Relaxed structures from a DFT study of the aqueous cleavage of the Si-O bond of Si(OSiH3)F2-OSiH3 (a cluster model of SiO2) by water (helped by NH4⁺); 3 further explicit waters

They can include metastable forms and fragments. Learned potentials proposed many of the starting structures.

The reactants' complex (2 F, 18 H, 1 N, 6 O and 3 Si atoms, charge +1, singlet), relaxed in B3LYP-D4 in a continuum of water:
30
pbc="F F F"
F 1.337 0.613 -0.748
Si 1.819 0.046 0.662
F 3.413 0.059 0.539
O 1.364 -1.485 0.813
Si 0.39 -2.477 1.743
O 1.402 1.006 1.851
Si 0.601 1.837 3.035
O 1.169 -2.454 -2.055
N -0.627 1.68 -2.688
O -1.156 -1.024 -2.053
O -1.332 -0.05 0.522
O -1.089 2.594 -0.069
H 1.255 -3.57 2.238
H -0.161 -1.707 2.878
H -0.679 -3.026 0.886
H 0.69 3.281 2.73
H -0.809 1.398 3.086
H 1.274 1.543 4.32
H -0.359 -1.61 -2.104
H 1.112 -3.411 -2.207
H -0.816 0.658 -2.572
H -1.241 2.071 -3.409
H 1.446 -2.367 -1.127
H -0.803 2.152 -1.768
H -1.875 -1.508 -2.485
H 0.35 1.82 -2.968
H -2.128 -0.346 0.986
H -1.375 -0.467 -0.371
H -1.913 3.076 0.098
H -1.26 1.668 0.237

The products' complex (2 F, 18 H, 1 N, 6 O and 3 Si atoms, charge +1, singlet), relaxed in B3LYP-D4 in a continuum of water:
30
pbc="F F F"
F -1.262 0.648 -3.465
Si -0.82 0.528 -1.931
F -2.047 -0.246 -1.258
O -0.707 1.982 -1.29
Si -0.345 3.599 -1.298
O -0.428 -0.024 1.562
Si -0.58 1.52 2.129
O 0.506 -0.365 -1.845
N -1.844 -2.32 0.848
O 0.505 -2.882 -0.63
O 1.817 -1.47 1.328
O 2.528 0.446 -0.475
H 1.098 3.767 -1.022
H -1.156 4.246 -0.246
H -0.682 4.153 -2.63
H -0.448 1.562 3.608
H -1.932 1.978 1.742
H 0.451 2.41 1.543
H 1.328 -0.022 -1.347
H 2.487 -0.22 0.251
H -2.703 -2.195 0.304
H -1.094 -2.72 0.244
H -1.498 -1.398 1.195
H 0.448 -0.494 1.574
H -2.029 -2.948 1.637
H 0.515 -2.107 -1.234
H 1.47 -2.161 0.714
H 2.247 -1.934 2.063
H 3.383 0.31 -0.911
H 0.792 -3.643 -1.158

An intermediate (2 F, 18 H, 1 N, 6 O and 3 Si atoms, charge +1, singlet), relaxed in B3LYP-D4 in a continuum of water:
30
pbc="F F F"
F -0.052 -0.165 -1.244
Si 1.43 -0.59 -0.451
F 2.891 -0.945 0.366
O 0.538 -1.448 0.676
Si 0.994 -2.415 1.944
O 1.976 -1.351 -1.815
Si 1.356 -1.64 -3.315
O -1.747 1.91 -1.604
N -2.1 -0.383 0.91
O -0.182 2.755 0.234
O -1.317 1.934 2.443
O 1.686 1.063 -0.206
H 1.705 -1.64 2.987
H -0.266 -2.95 2.513
H 1.842 -3.537 1.48
H 1.084 -0.375 -4.04
H 0.109 -2.44 -3.237
H 2.379 -2.413 -4.06
H -1.714 2.386 -2.449
H -1.206 1.102 -1.728
H -1.92 0.448 1.509
H -2.729 -1.03 1.397
H -2.534 -0.083 0.031
H -1.191 -0.851 0.71
H -0.863 2.534 -0.505
H -0.608 2.496 1.114
H -0.69 1.726 3.156
H -1.972 2.531 2.84
H 0.596 2.102 0.074
H 2.505 1.271 0.269

An intermediate (2 F, 18 H, 1 N, 6 O and 3 Si atoms, charge +1, singlet), relaxed in B3LYP-D4 in a continuum of water:
30
pbc="F F F"
F -0.631 2.818 0.607
Si -0.594 1.278 1.145
F -0.463 1.843 2.744
O 0.895 0.545 1.199
Si 1.984 0.419 2.457
O -1.948 0.405 1.47
Si -2.812 -0.007 2.816
O -0.813 0.802 -0.614
N 2.136 -0.92 -0.97
O 0.659 1.605 -2.586
O 0.504 -1.045 -3.282
O -1.46 -1.636 -1.413
H 2.482 1.751 2.864
H 1.381 -0.286 3.61
H 3.106 -0.385 1.916
H -1.945 -0.683 3.81
H -3.874 -0.94 2.372
H -3.434 1.19 3.429
H -0.224 1.176 -1.352
H -1.069 -0.137 -0.846
H 1.576 -0.373 -0.287
H 2.338 -1.847 -0.579
H 3.023 -0.435 -1.146
H 1.61 -1.023 -1.867
H 0.208 2.251 -3.151
H 0.637 0.755 -3.083
H -0.291 -1.381 -2.812
H 0.64 -1.621 -4.05
H -2.409 -1.753 -1.58
H -1.212 -2.366 -0.822

An intermediate (2 F, 18 H, 1 N, 6 O and 3 Si atoms, charge +1, singlet), relaxed in B3LYP-D4 in a continuum of water:
30
pbc="F F F"
F -0.633 0.923 -2.627
Si 0.148 0.062 -1.402
F -0.045 1.306 -0.362
O 1.035 -0.831 -0.039
Si 2.575 -1.522 -0.174
O 1.549 -0.084 -2.254
Si 2.153 0.347 -3.731
O -0.065 -1.003 2.158
N -2.408 1.602 1.417
O -0.122 1.556 3.147
O -1.01 -1.131 -1.363
O -2.508 -1.206 0.983
H 3.607 -0.485 -0.364
H 2.772 -2.187 1.134
H 2.597 -2.524 -1.256
H 3.537 -0.176 -3.79
H 1.344 -0.253 -4.818
H 2.168 1.822 -3.872
H -1.011 -1.166 1.925
H -0.046 -0.108 2.576
H -2.155 2.05 0.53
H 0.549 -0.899 0.933
H -2.591 0.588 1.251
H -1.612 1.694 2.083
H 0.636 2.108 2.895
H -0.219 1.677 4.105
H -2.086 -1.329 0.103
H -1.696 -1.023 -2.041
H -3.243 2.053 1.804
H -3.221 -1.859 1.047

An intermediate (2 F, 18 H, 1 N, 6 O and 3 Si atoms, charge +1, singlet), relaxed in B3LYP-D4 in a continuum of water:
30
pbc="F F F"
F -0.857 -1.869 -1.267
Si 0.568 -1.169 -0.906
F 1.143 -1.423 -2.458
O 1.739 -2.058 -0.172
Si 3.077 -2.933 -0.592
O -0.145 -0.981 0.87
Si 0.602 -1.53 2.286
O 0.657 0.467 -1.048
N -1.424 1.836 -2.418
O 0.448 2.298 0.986
O -2.502 -0.067 0.956
O -2.165 2.517 0.216
H 4.061 -2.073 -1.29
H 3.662 -3.444 0.668
H 2.696 -4.068 -1.465
H 0.692 -3.003 2.3
H 1.927 -0.897 2.429
H -0.301 -1.071 3.367
H 0.566 1.028 -0.242
H -0.575 1.308 -2.124
H -1.111 -0.596 0.937
H -2.078 1.207 -2.897
H -1.166 2.602 -3.049
H -1.862 2.215 -1.549
H 1.071 3.026 0.827
H 0.594 2.039 1.91
H -2.484 0.901 0.736
H -2.898 -0.131 1.838
H -1.25 2.616 0.575
H -2.685 3.252 0.573
